Relaxed structures from a DFT study of C on As's site at the As core of the 30° Shockley partial in GaAs (F-43m)

They can include metastable forms and reference structures, such as a clean host or a free molecule. Learned potentials proposed many of the starting structures, and made any amorphous part.

The defect in the dipole's cell (As287CGa288, charge +1), relaxed in r2SCAN:
576
Lattice="21.4436 -19.6645 0.9696 20.3312 19.6645 -0.8532 0 0 16.0337" pbc="T T T"
As 12.496 9.405 -0.363
Ga 28.736 10.254 -0.289
As 17.171 6.093 -0.187
As 24.151 6.126 -0.156
Ga 19.49 6.918 -0.156
Ga 26.459 6.946 -0.208
As 19.479 9.38 -0.17
As 26.437 9.402 -0.214
Ga 14.828 10.211 -0.238
Ga 21.796 10.198 -0.165
As 14.856 12.675 -0.21
Ga 24.117 13.477 -0.158
Ga 17.204 3.623 -0.119
Ga 24.212 3.67 -0.099
As 21.805 12.659 -0.13
Ga 17.186 13.486 -0.14
As 17.256 15.946 -0.051
As 24.147 15.934 -0.082
Ga 22.009 0.397 0.046
Ga 19.586 16.779 -0.028
Ga 14.817 0.264 0.065
Ga 26.862 -2.861 0.237
C 12.943 -0.448 0.154
Ga 12.985 -2.492 0.26
As 29.299 -6.942 0.402
As 31.644 -3.588 0.394
Ga 10.762 -6.228 0.467
Ga 31.626 -6.072 0.495
As 10.846 -3.811 0.471
As 8.42 -6.971 0.591
Ga 6.116 -2.899 0.713
As 6.182 -0.426 0.849
Ga 33.998 -2.81 0.857
Ga 3.939 0.442 0.964
As 41.231 -0.42 1.098
Ga 38.94 0.416 1.163
As 4.235 2.886 1.2
As 34.164 -0.367 1.286
Ga 6.602 3.683 1.258
As 6.648 6.141 1.369
Ga 34.49 3.753 1.505
As 34.529 6.195 1.539
Ga 8.999 6.913 1.554
Ga 11.331 10.248 1.616
As 11.452 2.725 1.651
As 32.192 2.994 1.677
As 13.686 6.123 1.717
Ga 29.909 7.005 1.671
As 29.895 9.446 1.691
As 9.649 -0.618 1.76
Ga 11.957 0.255 1.777
Ga 13.728 3.663 1.777
Ga 27.678 3.68 1.849
As 27.622 6.138 1.788
Ga 16.009 6.934 1.799
Ga 22.983 6.932 1.847
As 15.999 9.396 1.778
As 22.959 9.388 1.835
Ga 18.321 10.208 1.83
Ga 25.27 10.204 1.797
As 25.268 12.656 1.827
As 18.413 2.849 1.905
As 25.379 2.855 1.909
Ga 20.726 3.661 1.916
As 20.67 6.117 1.856
As 18.34 12.669 1.867
Ga 20.66 13.486 1.883
Ga 23.034 16.776 1.949
As 23.209 -0.42 2.047
As 30.042 -0.411 1.953
Ga 18.501 0.397 2.041
Ga 25.512 0.4 2.009
As 20.716 15.946 1.97
As 16.192 -0.417 2.058
As 18.734 -16.784 2.209
Ga 21.048 -15.954 2.172
As 21.038 -3.682 2.189
As 14.071 -3.622 2.232
Ga 16.381 -2.856 2.224
Ga 23.352 -2.872 2.191
As 21.112 -13.499 2.253
Ga 16.499 -12.657 2.313
Ga 23.435 -12.683 2.261
As 16.502 -10.206 2.335
As 23.455 -10.226 2.291
Ga 18.813 -9.397 2.291
Ga 25.782 -9.416 2.334
As 25.771 -6.958 2.308
As 18.788 -6.945 2.273
Ga 14.138 -6.085 2.323
Ga 21.101 -6.136 2.259
As 28.054 -3.682 2.285
Ga 30.374 -2.824 2.321
Ga 28.098 -6.14 2.379
Ga 9.574 -3 2.385
Ga 32.168 0.653 2.383
As 30.456 -10.27 2.484
Ga 11.878 -9.42 2.464
As 11.863 -6.977 2.491
As 32.795 -6.937 2.534
Ga 7.241 -6.192 2.607
As 7.265 -3.751 2.663
Ga 7.547 0.411 2.736
Ga 35.135 -6.153 2.752
As 35.192 -3.691 2.842
Ga 37.546 -2.889 2.929
As 2.849 -0.423 2.967
Ga 0.564 0.423 3.032
As 37.793 -0.434 3.148
Ga 35.506 0.369 3.253
As 7.812 2.824 3.254
As 35.619 2.859 3.463
Ga 10.205 3.528 3.581
As 10.179 6.032 3.582
Ga 33.38 7 3.561
As 12.495 9.398 3.647
Ga 31.085 3.85 3.69
As 31.052 6.265 3.679
Ga 12.493 6.919 3.695
Ga 28.738 10.231 3.716
As 14.918 2.842 3.834
As 28.841 2.861 3.842
As 17.184 6.121 3.821
As 24.154 6.123 3.849
Ga 26.461 6.949 3.797
As 19.487 9.393 3.837
As 26.432 9.401 3.792
Ga 14.824 10.213 3.77
Ga 21.804 10.209 3.843
As 14.847 12.68 3.801
Ga 24.134 13.489 3.848
As 21.906 2.851 3.929
Ga 17.235 3.662 3.891
Ga 24.211 3.667 3.906
Ga 19.503 6.933 3.853
As 21.819 12.669 3.876
Ga 17.177 13.486 3.872
As 24.19 15.95 3.923
As 19.727 -0.415 4.041
Ga 22.03 0.397 4.032
Ga 28.912 0.379 3.978
As 17.237 15.946 3.969
Ga 19.565 16.776 3.985
As 12.729 -0.436 4.108
As 26.624 -0.424 4.056
Ga 15.049 0.387 4.076
As 22.193 -16.779 4.172
Ga 17.58 -15.956 4.228
Ga 24.526 -15.952 4.179
As 17.569 -3.685 4.212
As 24.53 -3.691 4.22
Ga 19.868 -2.866 4.181
As 17.642 -13.497 4.301
As 24.592 -13.497 4.269
Ga 19.955 -12.678 4.264
Ga 26.928 -12.688 4.331
As 19.969 -10.221 4.294
Ga 15.344 -9.382 4.342
Ga 22.287 -9.409 4.291
As 22.268 -6.953 4.272
As 15.313 -6.928 4.317
Ga 17.626 -6.134 4.278
Ga 24.59 -6.146 4.297
Ga 12.961 -2.868 4.279
Ga 26.85 -2.87 4.254
As 13.05 -10.229 4.435
As 26.957 -10.226 4.352
As 29.303 -6.94 4.409
As 31.661 -3.586 4.399
Ga 29.294 -9.416 4.46
Ga 10.675 -6.122 4.484
Ga 31.632 -6.071 4.501
As 10.648 -3.649 4.489
As 8.388 -6.987 4.598
Ga 6.182 -2.898 4.712
As 6.436 -0.435 4.805
Ga 34.04 -2.847 4.852
Ga 4.11 0.416 4.931
Ga 32.252 0.649 4.866
As 41.161 -0.421 5.125
Ga 38.871 0.42 5.205
As 4.261 2.873 5.199
As 34.379 -0.432 5.282
Ga 6.614 3.672 5.256
As 6.656 6.133 5.364
Ga 34.51 3.758 5.483
As 34.536 6.199 5.547
Ga 9.004 6.904 5.548
As 32.228 2.975 5.641
Ga 11.331 10.248 5.624
As 11.394 2.776 5.713
As 13.677 6.107 5.731
Ga 29.902 7.008 5.709
As 29.89 9.444 5.711
Ga 13.73 3.64 5.809
Ga 27.668 3.683 5.828
As 27.615 6.139 5.796
Ga 16.005 6.93 5.809
As 15.996 9.393 5.785
As 22.958 9.387 5.843
Ga 18.321 10.205 5.837
Ga 25.268 10.198 5.807
As 25.259 12.649 5.842
As 30.239 -0.354 5.949
As 18.431 2.855 5.913
As 25.37 2.854 5.917
Ga 20.74 3.667 5.925
As 20.677 6.122 5.864
Ga 22.988 6.933 5.853
As 18.343 12.666 5.871
Ga 20.663 13.486 5.887
Ga 23.041 16.782 5.942
Ga 18.583 0.403 6.039
Ga 25.471 0.398 6.043
As 20.723 15.946 5.967
As 16.294 -0.421 6.06
As 23.177 -0.422 6.067
As 18.72 -16.78 6.222
Ga 21.038 -15.951 6.184
As 21.035 -3.683 6.201
Ga 16.409 -2.872 6.209
Ga 23.347 -2.874 6.203
Ga 11.645 0.37 6.223
As 21.107 -13.495 6.264
Ga 16.503 -12.652 6.316
Ga 23.43 -12.676 6.272
As 16.5 -10.2 6.342
As 23.455 -10.219 6.3
Ga 18.813 -9.399 6.303
Ga 25.784 -9.409 6.345
As 18.786 -6.947 6.286
As 25.779 -6.949 6.316
Ga 14.162 -6.151 6.342
Ga 21.098 -6.137 6.269
As 14.117 -3.703 6.276
As 28.077 -3.663 6.29
Ga 30.402 -2.788 6.32
Ga 11.877 -9.436 6.441
As 11.866 -6.997 6.433
Ga 28.11 -6.128 6.387
As 30.459 -10.277 6.486
As 32.791 -6.938 6.545
Ga 7.231 -6.21 6.627
Ga 9.534 -3.006 6.614
As 7.232 -3.771 6.709
Ga 35.13 -6.152 6.772
As 35.177 -3.689 6.878
As 2.883 -0.415 6.908
Ga 7.365 0.429 6.942
Ga 37.526 -2.878 6.951
Ga 0.592 0.424 6.99
As 9.532 -0.615 7.247
As 37.711 -0.415 7.204
Ga 35.411 0.444 7.341
As 7.768 2.848 7.288
As 35.601 2.905 7.483
Ga 10.161 3.587 7.638
As 10.162 6.069 7.607
Ga 33.372 7 7.569
Ga 31.086 3.73 7.677
As 31.07 6.182 7.679
Ga 12.493 6.923 7.709
As 12.495 9.401 7.655
Ga 28.723 10.227 7.727
As 28.812 2.884 7.84
As 17.191 6.13 7.83
Ga 26.455 6.937 7.809
As 19.486 9.395 7.847
As 26.425 9.389 7.802
Ga 14.828 10.21 7.779
As 14.856 12.674 7.807
Ga 28.992 0.438 7.913
As 14.946 2.848 7.853
As 21.907 2.851 7.944
Ga 17.256 3.675 7.898
Ga 24.213 3.668 7.918
As 24.148 6.122 7.861
Ga 19.51 6.938 7.861
Ga 21.802 10.206 7.852
As 21.806 12.664 7.887
Ga 17.186 13.486 7.877
Ga 24.117 13.478 7.859
As 24.143 15.934 7.935
As 26.688 -0.411 8.033
As 17.255 15.946 7.966
Ga 19.586 16.779 7.989
As 19.719 -0.415 8.081
Ga 15.209 0.408 8.072
Ga 22.019 0.396 8.062
As 22.201 -16.78 8.171
Ga 24.534 -15.955 8.179
Ga 17.578 -15.948 8.244
As 17.561 -3.683 8.227
As 24.539 -3.683 8.226
Ga 19.864 -2.867 8.195
As 12.961 -0.454 8.159
As 17.638 -13.488 8.313
As 24.597 -13.5 8.269
Ga 19.953 -12.676 8.276
Ga 26.935 -12.7 8.334
As 19.97 -10.22 8.304
Ga 22.288 -9.406 8.301
As 22.271 -6.949 8.28
Ga 17.62 -6.136 8.291
Ga 24.594 -6.14 8.303
Ga 12.991 -2.913 8.298
Ga 26.86 -2.861 8.254
As 13.029 -10.216 8.447
As 26.958 -10.234 8.359
Ga 15.339 -9.403 8.361
As 15.312 -6.953 8.351
As 29.3 -6.948 8.418
As 31.643 -3.589 8.411
Ga 29.295 -9.428 8.468
Ga 10.734 -6.3 8.484
Ga 31.625 -6.074 8.512
As 10.759 -3.893 8.488
As 8.394 -7.004 8.607
Ga 6.109 -2.9 8.73
Ga 33.998 -2.811 8.874
As 6.151 -0.427 8.872
Ga 3.914 0.443 8.981
As 41.232 -0.42 9.114
Ga 38.94 0.416 9.179
As 4.231 2.885 9.22
As 34.165 -0.367 9.303
Ga 6.599 3.681 9.287
As 6.646 6.139 9.389
Ga 34.49 3.753 9.523
As 34.528 6.195 9.558
Ga 8.997 6.906 9.585
Ga 11.332 10.245 9.635
As 11.436 2.796 9.714
As 32.192 2.994 9.694
As 13.688 6.122 9.739
Ga 29.908 6.999 9.689
As 29.892 9.438 9.709
As 9.591 -0.624 9.78
Ga 13.75 3.662 9.826
As 27.62 6.134 9.806
Ga 16.013 6.939 9.821
As 15.999 9.399 9.797
Ga 18.322 10.21 9.849
Ga 25.269 10.202 9.816
As 25.264 12.655 9.845
As 18.426 2.855 9.928
As 25.377 2.854 9.928
Ga 20.736 3.667 9.936
Ga 27.677 3.678 9.867
As 20.675 6.122 9.874
Ga 22.987 6.934 9.866
As 22.959 9.389 9.853
As 18.34 12.671 9.885
Ga 20.66 13.487 9.901
As 30.041 -0.41 9.969
Ga 25.508 0.399 10.03
As 20.715 15.946 9.988
Ga 23.033 16.776 9.968
As 16.273 -0.415 10.132
As 23.203 -0.419 10.073
Ga 11.776 0.386 10.133
Ga 18.567 0.403 10.088
As 18.733 -16.783 10.225
Ga 21.047 -15.954 10.189
As 21.04 -3.68 10.211
Ga 16.409 -2.867 10.233
Ga 23.353 -2.871 10.211
As 21.112 -13.498 10.27
Ga 16.498 -12.654 10.334
Ga 23.435 -12.683 10.278
As 23.454 -10.226 10.307
Ga 18.812 -9.399 10.311
As 25.77 -6.958 10.323
As 18.787 -6.946 10.296
Ga 21.1 -6.135 10.278
As 14.116 -3.7 10.318
As 28.053 -3.683 10.3
Ga 30.373 -2.824 10.337
As 16.499 -10.201 10.362
Ga 25.781 -9.416 10.35
Ga 14.157 -6.149 10.369
Ga 28.098 -6.141 10.394
Ga 9.567 -3.01 10.426
Ga 32.167 0.653 10.4
As 30.457 -10.275 10.505
Ga 11.877 -9.433 10.484
As 11.862 -6.992 10.511
As 32.795 -6.939 10.551
Ga 7.237 -6.198 10.627
As 7.257 -3.755 10.681
Ga 35.135 -6.154 10.77
Ga 7.505 0.411 10.763
As 35.193 -3.692 10.859
Ga 37.547 -2.89 10.947
As 2.844 -0.423 10.992
Ga 0.56 0.423 11.053
As 37.794 -0.434 11.165
Ga 35.508 0.369 11.27
As 7.816 2.821 11.28
As 35.619 2.859 11.48
As 10.175 6.035 11.625
Ga 33.38 7 11.581
Ga 10.211 3.531 11.68
Ga 31.085 3.85 11.708
As 31.052 6.265 11.698
Ga 12.493 6.918 11.721
As 12.494 9.397 11.665
Ga 28.738 10.23 11.733
As 17.184 6.121 11.841
Ga 26.461 6.949 11.815
As 26.432 9.401 11.81
Ga 14.824 10.212 11.79
As 14.847 12.68 11.819
As 14.919 2.841 11.875
As 28.841 2.861 11.86
Ga 17.236 3.662 11.912
Ga 24.211 3.667 11.926
As 24.154 6.123 11.869
Ga 19.503 6.933 11.871
As 19.487 9.393 11.855
Ga 21.804 10.208 11.861
As 21.819 12.669 11.894
Ga 17.177 13.486 11.891
Ga 24.134 13.489 11.867
As 24.19 15.949 11.94
Ga 28.912 0.379 11.995
As 21.907 2.851 11.952
As 17.237 15.946 11.987
Ga 19.566 16.776 12.004
As 19.726 -0.414 12.105
As 26.625 -0.424 12.074
Ga 15.056 0.387 12.118
Ga 22.03 0.398 12.07
As 22.191 -16.78 12.189
Ga 17.58 -15.957 12.245
Ga 24.524 -15.952 12.199
As 17.571 -3.682 12.238
As 24.53 -3.691 12.238
Ga 19.87 -2.865 12.205
As 17.642 -13.497 12.32
As 24.591 -13.496 12.286
Ga 19.955 -12.678 12.282
As 19.969 -10.221 12.312
Ga 22.287 -9.409 12.308
As 22.268 -6.953 12.29
Ga 17.626 -6.132 12.301
Ga 24.59 -6.146 12.313
Ga 12.962 -2.87 12.319
Ga 26.85 -2.87 12.271
As 12.741 -0.432 12.287
Ga 26.927 -12.688 12.351
As 26.956 -10.225 12.369
Ga 15.344 -9.38 12.38
As 15.313 -6.925 12.38
As 29.302 -6.938 12.425
As 31.661 -3.585 12.415
As 13.05 -10.228 12.459
Ga 29.293 -9.414 12.477
Ga 10.675 -6.122 12.501
Ga 31.632 -6.07 12.517
As 10.648 -3.648 12.519
As 8.388 -6.988 12.616
Ga 6.182 -2.899 12.735
As 6.436 -0.438 12.839
Ga 34.04 -2.847 12.868
Ga 32.253 0.649 12.881
Ga 4.111 0.417 12.956
As 41.162 -0.422 13.146
Ga 38.872 0.419 13.223
As 4.26 2.874 13.217
As 34.38 -0.432 13.298
Ga 6.615 3.672 13.278
As 6.656 6.135 13.383
Ga 34.511 3.757 13.501
As 34.537 6.198 13.565
Ga 9 6.919 13.577
Ga 11.331 10.251 13.641
As 32.229 2.975 13.658
As 13.674 6.099 13.75
Ga 29.904 7.014 13.728
As 29.893 9.452 13.73
As 11.426 2.658 13.78
Ga 27.67 3.685 13.846
As 27.617 6.142 13.814
Ga 15.998 6.922 13.83
As 15.995 9.387 13.804
Ga 25.268 10.198 13.826
As 18.419 2.85 13.935
As 25.373 2.855 13.936
Ga 13.702 3.629 13.852
Ga 20.731 3.662 13.945
As 20.672 6.117 13.882
Ga 22.985 6.931 13.872
As 22.958 9.386 13.861
Ga 18.319 10.202 13.856
As 25.261 12.649 13.86
As 18.343 12.663 13.889
Ga 20.662 13.485 13.905
As 30.241 -0.354 13.965
As 20.724 15.945 13.985
Ga 23.042 16.782 13.961
As 16.213 -0.41 14.146
As 23.183 -0.422 14.094
Ga 18.519 0.399 14.089
Ga 25.476 0.399 14.064
As 18.72 -16.782 14.239
Ga 21.038 -15.952 14.201
As 21.035 -3.683 14.224
Ga 16.389 -2.854 14.219
Ga 23.347 -2.874 14.223
As 21.108 -13.496 14.281
Ga 16.505 -12.654 14.337
Ga 23.43 -12.676 14.289
As 23.456 -10.219 14.316
Ga 18.814 -9.396 14.322
As 18.787 -6.944 14.308
As 25.78 -6.948 14.332
Ga 21.1 -6.137 14.288
As 28.077 -3.662 14.306
Ga 30.403 -2.788 14.336
As 16.504 -10.203 14.369
Ga 25.785 -9.408 14.361
Ga 14.143 -6.088 14.39
Ga 28.11 -6.126 14.402
As 14.085 -3.625 14.354
As 30.456 -10.266 14.506
Ga 11.879 -9.423 14.461
As 11.866 -6.981 14.454
As 32.791 -6.935 14.561
Ga 7.234 -6.207 14.647
Ga 11.863 0.231 14.589
As 7.236 -3.771 14.727
Ga 9.537 -3 14.657
Ga 35.13 -6.151 14.789
As 35.177 -3.689 14.894
As 2.888 -0.415 14.932
Ga 37.526 -2.878 14.968
Ga 0.597 0.423 15.01
Ga 7.409 0.44 14.958
As 37.71 -0.416 15.221
As 9.571 -0.614 15.292
As 7.788 2.861 15.301
Ga 35.411 0.444 15.358
As 35.602 2.904 15.5
Ga 10.201 3.585 15.645
As 10.166 6.069 15.617
Ga 33.373 7.005 15.586
Ga 31.087 3.732 15.694
As 31.071 6.185 15.696
Ga 12.491 6.929 15.721
Ga 28.997 0.439 15.929
As 14.896 2.767 15.867
As 28.814 2.885 15.857
As 26.695 -0.411 16.05
As 21.906 2.851 15.961
As 19.705 -0.416 16.1
As 22.201 -16.78 16.188
Ga 24.533 -15.955 16.196
As 17.544 -3.671 16.245
As 24.541 -3.684 16.243
Ga 19.85 -2.869 16.212
Ga 17.58 -15.952 16.261
As 17.641 -13.493 16.33
As 24.596 -13.499 16.287
Ga 19.954 -12.677 16.293
As 19.973 -10.22 16.321
Ga 22.29 -9.406 16.318
As 22.274 -6.95 16.297
Ga 17.616 -6.121 16.308
Ga 24.596 -6.141 16.32
Ga 26.934 -12.698 16.351
As 26.958 -10.232 16.375
Ga 15.336 -9.39 16.378
As 15.308 -6.936 16.368
As 13.029 -10.21 16.464
Ga 29.292 -9.419 16.485
